Relaxed structures: monolayer Bi2Te3 on ZrN(100)

The learned potential PET-MAD placed the sheet on the contact. DFT then relaxed the sheet and the contact's outer planes.

The sheet on a slab of the contact (Bi6N20Te9Zr20), relaxed in r2SCAN+rVV10:
55
Lattice="4.3721 0 0 -2.186 11.359 0 0 0 31.7139" pbc="T T F"
N 0 0 7.088
N 2.186 2.272 7.088
N 0 4.544 7.088
N 2.186 6.815 7.088
N 0 9.087 7.088
Zr 2.186 0 7.258
Zr 0 2.272 7.258
Zr 2.186 4.544 7.258
Zr 0 6.815 7.258
Zr 2.186 9.087 7.258
N 2.186 0 9.412
N 0 2.272 9.412
N 2.186 4.544 9.412
N 0 6.815 9.412
N 2.186 9.087 9.412
Zr 0 0 9.501
Zr 2.186 2.272 9.501
Zr 0 4.544 9.501
Zr 2.186 6.815 9.501
Zr 0 9.087 9.501
Zr 2.186 0 11.732
Zr 0 2.272 11.732
Zr 2.186 4.544 11.732
Zr 0 6.815 11.732
Zr 2.186 9.087 11.732
N 0 0 11.857
N 2.186 2.272 11.857
N 0 4.544 11.857
N 2.186 6.815 11.857
N 0 9.087 11.857
N 2.148 0.003 13.992
N -0.016 2.262 14.037
N 2.208 4.549 14.035
N 0.029 6.807 14.039
N 2.185 9.095 14.042
Zr 2.177 2.277 14.065
Zr 0.015 4.536 14.095
Zr 2.206 6.828 14.1
Zr -0.002 9.086 14.067
Zr 2.162 11.356 14.1
Te 0.789 3.767 17.032
Te 1.063 11.291 16.986
Te -1.431 7.467 17.056
Bi 3.11 2.456 18.803
Bi -1.318 10.037 18.805
Bi 0.789 6.243 18.854
Te 0.854 1.192 20.711
Te 2.958 4.96 20.77
Te 0.935 8.798 20.763
Bi -1.275 7.5 22.823
Bi 0.819 3.715 22.902
Bi 0.826 11.29 22.88
Te 0.902 6.243 24.522
Te -1.314 10.037 24.528
Te 2.951 2.463 24.575

The sheet on a slab of the contact (Bi6N25Te9Zr25), relaxed in r2SCAN+rVV10:
65
Lattice="4.3721 0 0 -2.186 11.359 0 0 0 34.0471" pbc="T T F"
N 2.186 0 7.049
N 0 2.272 7.049
N 2.186 4.544 7.049
N 0 6.815 7.049
N 2.186 9.087 7.049
Zr 0 0 7.25
Zr 2.186 2.272 7.25
Zr 0 4.544 7.25
Zr 2.186 6.815 7.25
Zr 0 9.087 7.25
N 0 0 9.456
Zr 2.186 0 9.452
Zr 0 2.272 9.452
N 2.186 2.272 9.456
N 0 4.544 9.456
Zr 2.186 4.544 9.452
Zr 0 6.815 9.452
N 2.186 6.815 9.456
N 0 9.087 9.456
Zr 2.186 9.087 9.452
Zr 0 0 11.753
N 2.186 0 11.755
N 0 2.272 11.755
Zr 2.186 2.272 11.753
Zr 0 4.544 11.753
N 2.186 4.544 11.755
N 0 6.815 11.755
Zr 2.186 6.815 11.753
Zr 0 9.087 11.753
N 2.186 9.087 11.755
N 0 0 14.096
Zr 2.186 0 14.066
Zr 0 2.272 14.066
N 2.186 2.272 14.096
N 0 4.544 14.096
Zr 2.186 4.544 14.066
Zr 0 6.815 14.066
N 2.186 6.815 14.096
N 0 9.087 14.096
Zr 2.186 9.087 14.066
N 2.15 0.003 16.337
Zr 2.176 2.276 16.331
Zr -0.004 9.086 16.329
Zr 4.346 -0.001 16.368
N -0.013 2.262 16.369
Zr 0.017 4.537 16.364
N 2.209 4.551 16.373
N 0.027 6.809 16.372
Zr 2.208 6.825 16.368
N 2.182 9.096 16.374
Te 1.079 11.299 19.326
Te 0.783 3.769 19.356
Te -1.433 7.479 19.387
Bi 3.108 2.456 21.121
Bi -1.311 10.044 21.134
Bi 0.778 6.239 21.161
Te 0.842 1.199 23.052
Te 2.95 4.958 23.1
Te 0.943 8.787 23.09
Bi 0.82 3.723 25.227
Bi -1.271 7.511 25.157
Bi 0.824 11.29 25.207
Te 2.946 2.449 26.898
Te 0.902 6.25 26.857
Te -1.322 10.035 26.866
